Relaxed crystal structures

ScBrCl (P63mc), relaxed in r2SCAN+rVV10:
{"group": "P6_3mc", "cell": {"a": 3.568, "c": 13.084}, "sites": [["Sc", "2b", "1/3", "2/3", 0.25], ["Br", "2b", "1/3", "2/3", 0.8862], ["Cl", "2b", "1/3", "2/3", 0.6279]]}

GdBrF (P63mc), relaxed in r2SCAN+rVV10:
{"group": "P6_3mc", "cell": {"a": 3.714, "c": 10.887}, "sites": [["Gd", "2b", "1/3", "2/3", 0.25], ["Br", "2b", "1/3", "2/3", 0.9362], ["F", "2b", "1/3", "2/3", 0.6552]]}

GdBrCl (Pm), relaxed in r2SCAN+rVV10:
{"group": "Pm", "cell": {"a": 6.696, "b": 3.794, "c": 6.753, "beta": 91.72}, "sites": [["Gd", "1a", 0, 0, 0], ["Gd", "1b", 0.0023, 0.5, 0.4244], ["Br", "1a", 0.311, 0, 0.315], ["Br", "1b", 0.2514, 0.5, 0.7948], ["Cl", "1a", 0.7835, 0, 0.6322], ["Cl", "1b", 0.7182, 0.5, 0.1049]]}
